Relaxed surfaces of LaAg35 (P4/mmm)

Miller indices refer to the conventional cell with roughly a = 8.8 Å, c = 8.3 Å. A slab's termination, or an adsorbate's site, needn't be the most stable one. Unless it was free, the lattice is the bulk crystal's, which may come from another functional.

A (001) slab (70 Ag and 2 La atoms), relaxed in r2SCAN with the first 36 atoms held:
72
Lattice="8.8098 0 0 0 8.8098 0 0 0 30.1774" pbc="T T F"
Ag 0 0 11.949
Ag 2.964 0 11.949
Ag 5.845 0 11.949
Ag 0 2.964 11.949
Ag 2.992 2.992 11.949
Ag 5.818 2.992 11.949
Ag 0 5.845 11.949
Ag 2.992 5.818 11.949
Ag 5.818 5.818 11.949
Ag 1.528 1.528 13.904
Ag 7.282 1.528 13.904
Ag 1.528 7.282 13.904
Ag 7.282 7.282 13.904
Ag 4.405 1.48 14
Ag 1.48 4.405 14
Ag 7.33 4.405 14
Ag 4.405 7.33 14
Ag 4.405 4.405 14.1
La 0 0 16.078
Ag 3.013 0 16.078
Ag 5.797 0 16.078
Ag 2.909 2.909 16.078
Ag 5.901 2.909 16.078
Ag 0 3.013 16.078
Ag 0 5.797 16.078
Ag 2.909 5.901 16.078
Ag 5.901 5.901 16.078
Ag 4.405 4.405 18.056
Ag 4.405 1.48 18.156
Ag 1.48 4.405 18.156
Ag 7.33 4.405 18.156
Ag 4.405 7.33 18.156
Ag 1.528 1.528 18.251
Ag 7.282 1.528 18.251
Ag 1.528 7.282 18.251
Ag 7.282 7.282 18.251
La 0 0 7.334
Ag 2.892 2.892 7.906
Ag 5.918 2.892 7.906
Ag 2.892 5.918 7.906
Ag 5.918 5.918 7.906
Ag 3.014 0 7.965
Ag 5.795 0 7.965
Ag 0 3.014 7.965
Ag 0 5.795 7.965
Ag 4.405 4.405 9.804
Ag 1.454 1.454 9.927
Ag 4.405 1.506 9.949
Ag 7.356 1.454 9.927
Ag 1.506 4.405 9.949
Ag 7.303 4.405 9.949
Ag 4.405 7.303 9.949
Ag 1.454 7.356 9.927
Ag 7.356 7.356 9.927
Ag 0 0 20.159
Ag 2.961 0 20.219
Ag 5.848 0 20.219
Ag 0 2.961 20.219
Ag 2.974 2.974 20.238
Ag 5.836 2.974 20.238
Ag 0 5.848 20.219
Ag 2.974 5.836 20.238
Ag 5.836 5.836 20.238
Ag 1.46 1.46 22.164
Ag 4.405 1.465 22.201
Ag 7.35 1.46 22.164
Ag 1.465 4.405 22.201
Ag 7.345 4.405 22.201
Ag 4.405 7.345 22.201
Ag 1.46 7.35 22.164
Ag 7.35 7.35 22.164
Ag 4.405 4.405 22.281

A (001) slab (70 Ag and 2 La atoms), relaxed in r2SCAN with the first 36 atoms held:
72
Lattice="8.8098 0 0 0 8.8098 0 0 0 30.2001" pbc="T T F"
La 0 0 11.949
Ag 3.013 0 11.949
Ag 5.797 0 11.949
Ag 2.909 2.909 11.949
Ag 5.901 2.909 11.949
Ag 0 3.013 11.949
Ag 0 5.797 11.949
Ag 2.909 5.901 11.949
Ag 5.901 5.901 11.949
Ag 4.405 4.405 13.927
Ag 4.405 1.48 14.027
Ag 1.48 4.405 14.027
Ag 7.33 4.405 14.027
Ag 4.405 7.33 14.027
Ag 1.528 1.528 14.122
Ag 7.282 1.528 14.122
Ag 1.528 7.282 14.122
Ag 7.282 7.282 14.122
Ag 0 0 16.078
Ag 2.964 0 16.078
Ag 5.845 0 16.078
Ag 0 2.964 16.078
Ag 2.992 2.992 16.078
Ag 5.818 2.992 16.078
Ag 0 5.845 16.078
Ag 2.992 5.818 16.078
Ag 5.818 5.818 16.078
Ag 1.528 1.528 18.033
Ag 7.282 1.528 18.033
Ag 1.528 7.282 18.033
Ag 7.282 7.282 18.033
Ag 4.405 1.48 18.129
Ag 1.48 4.405 18.129
Ag 7.33 4.405 18.129
Ag 4.405 7.33 18.129
Ag 4.405 4.405 18.229
Ag 2.974 2.974 7.814
Ag 5.836 2.974 7.814
Ag 2.974 5.836 7.814
Ag 5.836 5.836 7.814
Ag 2.965 0 7.852
Ag 5.845 0 7.852
Ag 0 2.965 7.852
Ag 0 5.845 7.852
Ag 0 0 7.981
Ag 1.548 1.548 9.782
Ag 7.261 1.548 9.782
Ag 1.548 7.261 9.782
Ag 7.261 7.261 9.782
Ag 4.405 1.487 9.855
Ag 1.487 4.405 9.855
Ag 4.405 4.405 9.916
Ag 7.323 4.405 9.855
Ag 4.405 7.323 9.855
La 0 0 20.241
Ag 3.002 0 20.201
Ag 5.808 0 20.201
Ag 2.897 2.897 20.21
Ag 5.913 2.897 20.21
Ag 0 3.002 20.201
Ag 0 5.808 20.201
Ag 2.897 5.913 20.21
Ag 5.913 5.913 20.21
Ag 4.405 4.405 22.131
Ag 4.405 1.477 22.198
Ag 1.477 4.405 22.198
Ag 7.333 4.405 22.198
Ag 4.405 7.333 22.198
Ag 1.526 1.526 22.399
Ag 7.284 1.526 22.399
Ag 1.526 7.284 22.399
Ag 7.284 7.284 22.399

A (201) slab (105 Ag and 3 La atoms), relaxed in r2SCAN with the first 42 atoms held:
108
Lattice="8.8098 0 0 0 18.7184 0 0 0 26.9554" pbc="T T F"
Ag 1.528 11.935 11.359
Ag 7.282 11.935 11.359
Ag 4.405 12.042 11.362
Ag 0 9.534 11.707
Ag 2.992 9.521 11.731
Ag 5.818 9.521 11.731
Ag 1.48 7.046 12.012
Ag 4.405 6.958 11.965
Ag 7.33 7.046 12.012
Ag 0 4.558 12.262
Ag 2.909 4.509 12.354
Ag 5.901 4.509 12.354
Ag 1.528 1.941 12.55
Ag 7.282 1.941 12.55
Ag 4.405 2.003 12.637
Ag 0 18.215 12.977
Ag 2.964 18.215 12.977
Ag 5.845 18.215 12.977
Ag 4.405 15.709 13.318
Ag 1.528 15.771 13.405
Ag 7.282 15.771 13.405
Ag 2.909 13.203 13.601
Ag 5.901 13.203 13.601
Ag 0 13.154 13.693
Ag 1.48 10.666 13.943
Ag 7.33 10.666 13.943
Ag 4.405 10.754 13.99
Ag 0 8.178 14.248
Ag 2.992 8.191 14.224
Ag 5.818 8.191 14.224
Ag 4.405 5.67 14.593
Ag 1.528 5.777 14.595
Ag 7.282 5.777 14.595
La 0 3.14 14.921
Ag 3.013 3.14 14.921
Ag 5.797 3.14 14.921
Ag 1.528 0.503 15.246
Ag 7.282 0.503 15.246
Ag 4.405 0.61 15.249
Ag 0 16.82 15.593
Ag 2.992 16.807 15.617
Ag 5.818 16.807 15.617
Ag 2.95 2.107 7.945
Ag 5.859 2.107 7.945
Ag 0 2.091 7.962
Ag 0 15.842 7.974
Ag 4.405 18.332 8.175
Ag 1.456 18.352 8.204
Ag 7.353 18.352 8.204
Ag 1.518 13.31 8.389
Ag 7.292 13.31 8.389
Ag 2.853 15.863 8.576
Ag 5.957 15.863 8.576
Ag 4.405 13.406 8.835
Ag 2.954 10.905 9.124
Ag 5.856 10.905 9.124
Ag 0 10.972 9.148
Ag 4.405 8.419 9.46
Ag 1.472 8.455 9.495
Ag 7.338 8.455 9.495
Ag 0 5.966 9.727
Ag 2.924 5.943 9.757
Ag 5.886 5.943 9.757
Ag 1.47 3.47 10.004
Ag 4.405 3.487 10.034
Ag 7.34 3.47 10.004
Ag 0 0.88 10.426
Ag 2.988 0.894 10.392
Ag 5.822 0.894 10.392
La 0 14.547 10.743
Ag 4.405 17.06 10.725
Ag 1.528 17.19 10.788
Ag 7.281 17.19 10.788
Ag 2.998 14.548 11.107
Ag 5.812 14.548 11.107
Ag 1.471 14.325 15.863
Ag 4.405 14.272 15.853
Ag 7.339 14.325 15.863
Ag 2.917 11.8 16.171
Ag 5.893 11.8 16.171
Ag 0 11.753 16.252
Ag 4.405 9.269 16.437
Ag 1.452 9.271 16.491
Ag 7.357 9.271 16.491
Ag 0 6.67 16.853
Ag 2.963 6.71 16.86
Ag 5.847 6.71 16.86
Ag 4.405 4.242 17.189
Ag 2.897 1.756 17.438
Ag 5.913 1.756 17.438
Ag 1.497 4.276 17.419
Ag 7.313 4.276 17.419
Ag 0 1.728 17.683
Ag 1.466 17.938 17.812
Ag 7.344 17.938 17.812
Ag 4.405 18.007 17.837
Ag 0 15.453 18.12
Ag 2.962 15.486 18.12
Ag 5.848 15.486 18.12
Ag 1.526 13.025 18.381
Ag 4.405 12.965 18.419
Ag 7.284 13.025 18.381
Ag 2.984 10.475 18.69
Ag 5.826 10.475 18.69
Ag 4.405 8.023 18.941
Ag 1.489 7.866 18.951
Ag 7.321 7.866 18.951
La 0 10.528 19.392

A (110) slab (70 Ag and 2 La atoms), relaxed in r2SCAN with the first 24 atoms held:
72
Lattice="8.2578 0 0 0 12.4589 0 0 0 26.1009" pbc="T T F"
Ag 2.173 0 11.889
Ag 6.084 0 11.889
Ag 0 2.131 11.919
Ag 0 6.229 11.934
Ag 0 10.328 11.919
Ag 4.129 2.096 11.953
Ag 2.078 4.161 11.981
Ag 6.18 4.161 11.981
Ag 2.078 8.298 11.981
Ag 6.18 8.298 11.981
Ag 4.129 10.363 11.953
Ag 4.129 6.229 12.051
La 0 0 14.049
Ag 4.129 0 14.049
Ag 2.173 2.161 14.049
Ag 6.084 2.161 14.049
Ag 0 4.114 14.049
Ag 4.129 4.231 14.049
Ag 1.978 6.229 14.049
Ag 6.28 6.229 14.049
Ag 4.129 8.227 14.049
Ag 0 8.345 14.049
Ag 2.173 10.298 14.049
Ag 6.084 10.298 14.049
La 0 6.229 7.363
Ag 1.961 0 7.908
Ag 6.297 0 7.908
Ag 4.129 1.981 7.873
Ag 0 2.168 7.926
Ag 2.206 4.065 7.937
Ag 6.052 4.065 7.937
Ag 4.129 6.229 7.884
Ag 2.206 8.394 7.937
Ag 6.052 8.394 7.937
Ag 0 10.291 7.926
Ag 4.129 10.478 7.873
Ag 4.129 0 9.825
Ag 2.077 2.07 9.917
Ag 6.181 2.07 9.917
Ag 0 4.211 9.875
Ag 2.06 6.229 9.904
Ag 6.198 6.229 9.904
Ag 0 8.248 9.875
Ag 2.077 10.389 9.917
Ag 6.181 10.389 9.917
Ag 0 0 9.967
Ag 4.129 4.171 9.979
Ag 4.129 8.288 9.979
Ag 4.129 2.112 16.149
Ag 2.071 4.183 16.123
Ag 6.186 4.183 16.123
Ag 0 6.229 16.124
Ag 4.129 6.229 16.097
Ag 2.071 8.276 16.123
Ag 6.186 8.276 16.123
Ag 4.129 10.347 16.149
Ag 2.205 0 16.207
Ag 6.053 0 16.207
Ag 0 2.21 16.201
Ag 0 10.249 16.201
Ag 0 0 17.982
Ag 2.078 2.122 18.134
Ag 6.18 2.122 18.134
Ag 4.129 4.182 18.126
Ag 2.086 6.229 18.116
Ag 6.172 6.229 18.116
Ag 4.129 8.277 18.126
Ag 2.078 10.337 18.134
Ag 6.18 10.337 18.134
Ag 0 4.227 18.184
Ag 0 8.232 18.184
Ag 4.129 0 18.271

A (101) slab (70 Ag and 2 La atoms), relaxed in r2SCAN with the first 30 atoms held:
72
Lattice="8.8098 0 0 0 12.0749 0 0 0 27.2222" pbc="T T F"
La 0 5.647 11.317
Ag 3.013 5.647 11.317
Ag 5.797 5.647 11.317
Ag 4.405 8.148 11.82
Ag 1.528 8.249 11.857
Ag 7.282 8.249 11.857
Ag 0 10.634 12.302
Ag 2.992 10.654 12.283
Ag 5.818 10.654 12.283
Ag 1.48 1.013 12.813
Ag 7.33 1.013 12.813
Ag 4.405 1.081 12.886
Ag 2.909 3.525 13.306
Ag 5.901 3.525 13.306
Ag 0 3.449 13.377
Ag 4.405 5.988 13.845
Ag 1.528 6.019 13.947
Ag 7.282 6.019 13.947
Ag 0 8.471 14.329
Ag 2.964 8.471 14.329
Ag 5.845 8.471 14.329
Ag 1.528 10.923 14.711
Ag 7.282 10.923 14.711
Ag 4.405 10.954 14.813
Ag 0 1.418 15.281
Ag 2.909 1.342 15.352
Ag 5.901 1.342 15.352
Ag 4.405 3.786 15.772
Ag 1.48 3.855 15.845
Ag 7.33 3.855 15.845
Ag 4.405 0.449 7.964
Ag 1.465 0.46 8
Ag 7.345 0.46 8
Ag 0 2.91 8.448
Ag 2.955 2.868 8.376
Ag 5.855 2.868 8.376
Ag 1.499 5.346 8.626
Ag 7.311 5.346 8.626
Ag 4.405 5.297 8.84
Ag 0 7.837 9.134
Ag 2.9 7.738 9.382
Ag 5.91 7.738 9.382
Ag 4.405 10.191 9.705
Ag 1.474 10.241 9.757
Ag 7.336 10.241 9.757
Ag 0 0.619 10.369
Ag 2.972 0.589 10.357
Ag 5.837 0.589 10.357
Ag 1.543 3.036 10.839
Ag 7.267 3.036 10.839
Ag 4.405 3.116 10.857
Ag 0 6.324 16.34
Ag 2.987 6.314 16.344
Ag 5.822 6.314 16.344
Ag 1.47 8.796 16.725
Ag 7.34 8.796 16.725
Ag 4.405 8.847 16.794
Ag 2.999 11.353 17.325
Ag 5.811 11.353 17.325
Ag 4.405 1.731 17.83
Ag 1.544 1.85 17.802
Ag 7.266 1.85 17.802
La 0 11.316 17.926
Ag 0 4.166 18.319
Ag 2.996 4.209 18.302
Ag 5.814 4.209 18.302
Ag 1.522 6.529 18.761
Ag 7.287 6.529 18.761
Ag 4.405 6.687 18.832
Ag 2.832 9.103 19.115
Ag 5.978 9.103 19.115
Ag 0 8.696 19.424

A (100) slab (70 Ag and 2 La atoms), relaxed in r2SCAN with the first 42 atoms held:
72
Lattice="8.2578 0 0 0 8.8098 0 0 0 33.3074" pbc="T T F"
Ag 0 0 12.136
Ag 4.129 0 12.185
Ag 0 2.909 12.241
Ag 4.129 2.992 12.157
Ag 4.129 5.818 12.157
Ag 0 5.901 12.241
Ag 2.173 1.528 13.622
Ag 6.084 1.528 13.622
Ag 2.173 7.282 13.622
Ag 6.084 7.282 13.622
Ag 2.078 4.405 13.669
Ag 6.18 4.405 13.669
La 0 0 15.15
Ag 4.129 0 15.15
Ag 0 3.013 15.15
Ag 4.129 2.964 15.15
Ag 0 5.797 15.15
Ag 4.129 5.845 15.15
Ag 2.078 4.405 16.63
Ag 6.18 4.405 16.63
Ag 2.173 1.528 16.678
Ag 6.084 1.528 16.678
Ag 2.173 7.282 16.678
Ag 6.084 7.282 16.678
Ag 4.129 0 18.114
Ag 0 2.909 18.058
Ag 4.129 2.992 18.142
Ag 4.129 5.818 18.142
Ag 0 5.901 18.058
Ag 0 0 18.163
Ag 2.078 1.48 19.554
Ag 6.18 1.48 19.554
Ag 1.978 4.405 19.554
Ag 6.28 4.405 19.554
Ag 2.078 7.33 19.554
Ag 6.18 7.33 19.554
Ag 0 0 20.946
Ag 4.129 0 20.995
Ag 4.129 2.992 20.967
Ag 4.129 5.818 20.967
Ag 0 2.909 21.051
Ag 0 5.901 21.051
Ag 6.187 1.472 8.028
Ag 6.204 4.405 8.038
Ag 6.187 7.338 8.028
Ag 0.054 0 9.263
Ag 4.104 0 9.311
Ag 0.019 2.927 9.335
Ag 4.103 2.945 9.31
Ag 0.019 5.883 9.335
Ag 4.103 5.865 9.31
Ag 2.07 1.468 10.684
Ag 2.034 4.405 10.688
Ag 2.07 7.342 10.684
Ag 6.187 1.467 10.787
Ag 6.238 4.405 10.798
Ag 6.187 7.343 10.787
Ag 2.038 1.432 22.422
Ag 6.174 1.513 22.424
Ag 2.111 4.405 22.394
Ag 6.174 7.297 22.424
Ag 2.038 7.377 22.422
Ag 6.23 4.405 22.522
Ag 4.233 0 23.882
Ag 4.198 2.939 23.862
Ag 0.034 2.969 23.896
Ag 0.034 5.841 23.896
Ag 4.198 5.87 23.862
La 7.708 0 24.576
Ag 2.175 1.463 25.205
Ag 2.12 4.405 25.171
Ag 2.175 7.347 25.205

A (102) slab (105 Ag and 3 La atoms), relaxed in r2SCAN with the first 36 atoms held:
108
Lattice="8.8098 0 0 0 19.4587 0 0 0 28.1071" pbc="T T F"
Ag 1.528 12.68 12.725
Ag 7.282 12.68 12.725
Ag 4.405 3.046 12.815
Ag 0 7.941 12.786
Ag 2.992 7.966 12.774
Ag 5.818 7.966 12.774
Ag 4.405 12.764 12.791
Ag 2.909 17.62 12.81
Ag 5.901 17.62 12.81
Ag 0 17.714 12.765
Ag 1.528 3.043 12.922
Ag 7.282 3.043 12.922
Ag 4.405 0.355 13.966
Ag 0 5.257 14.044
Ag 2.964 5.257 14.044
Ag 5.845 5.257 14.044
Ag 1.48 10.116 14.032
Ag 7.33 10.116 14.032
La 0 14.986 14.044
Ag 3.013 14.986 14.044
Ag 5.797 14.986 14.044
Ag 1.48 0.398 14.056
Ag 7.33 0.398 14.056
Ag 4.405 10.158 14.122
Ag 1.528 7.47 15.166
Ag 7.282 7.47 15.166
Ag 2.992 2.547 15.314
Ag 5.818 2.547 15.314
Ag 0 2.572 15.302
Ag 4.405 7.467 15.273
Ag 0 12.258 15.323
Ag 2.909 12.352 15.279
Ag 5.901 12.352 15.279
Ag 4.405 17.208 15.297
Ag 1.528 17.292 15.364
Ag 7.282 17.292 15.364
Ag 1.46 13.786 8.092
Ag 4.405 13.769 8.053
Ag 7.35 13.786 8.092
Ag 4.405 11.078 9.142
Ag 0 16.028 9.088
Ag 2.962 16.03 9.062
Ag 5.848 16.03 9.062
Ag 1.462 11.082 9.186
Ag 7.348 11.082 9.186
La 0 3.343 10.035
Ag 4.405 8.413 10.262
Ag 1.467 18.177 10.31
Ag 7.343 18.177 10.31
Ag 1.469 8.393 10.361
Ag 7.34 8.393 10.361
Ag 2.959 13.233 10.368
Ag 5.851 13.233 10.368
Ag 0 13.272 10.421
Ag 4.405 18.136 10.407
Ag 2.998 3.639 10.521
Ag 5.812 3.639 10.521
Ag 1.534 15.499 11.44
Ag 7.276 15.499 11.44
Ag 2.911 0.907 11.479
Ag 5.899 0.907 11.479
Ag 4.405 5.857 11.507
Ag 2.974 10.523 11.549
Ag 5.836 10.523 11.549
Ag 0 0.827 11.624
Ag 1.459 5.774 11.558
Ag 7.351 5.774 11.558
Ag 0 10.539 11.562
Ag 4.405 15.455 11.555
Ag 4.405 4.745 16.488
Ag 1.446 4.826 16.476
Ag 7.363 4.826 16.476
Ag 0 9.7 16.458
Ag 4.405 14.53 16.543
Ag 0 19.41 16.54
Ag 2.984 19.432 16.545
Ag 5.826 19.432 16.545
Ag 2.916 9.611 16.607
Ag 5.893 9.611 16.607
Ag 1.532 14.493 16.656
Ag 7.278 14.493 16.656
Ag 1.486 2.11 17.71
Ag 7.324 2.11 17.71
Ag 3.007 6.945 17.656
Ag 5.802 6.945 17.656
Ag 4.405 11.838 17.682
Ag 0 16.741 17.69
Ag 2.96 16.78 17.737
Ag 5.85 16.78 17.737
Ag 4.405 2.177 17.787
Ag 1.469 11.795 17.774
Ag 7.341 11.795 17.774
La 0 7.271 18.181
Ag 0 4.204 18.911
Ag 2.888 4.376 18.898
Ag 5.922 4.376 18.898
Ag 0 13.934 19.001
Ag 2.962 13.936 19.024
Ag 5.848 13.936 19.024
Ag 1.475 18.875 19.04
Ag 7.335 18.875 19.04
Ag 4.405 18.916 19.073
Ag 1.463 16.157 20.003
Ag 4.405 16.189 20.041
Ag 7.347 16.157 20.003
Ag 0 1.605 20.066
Ag 2.918 1.686 20.078
Ag 5.892 1.686 20.078
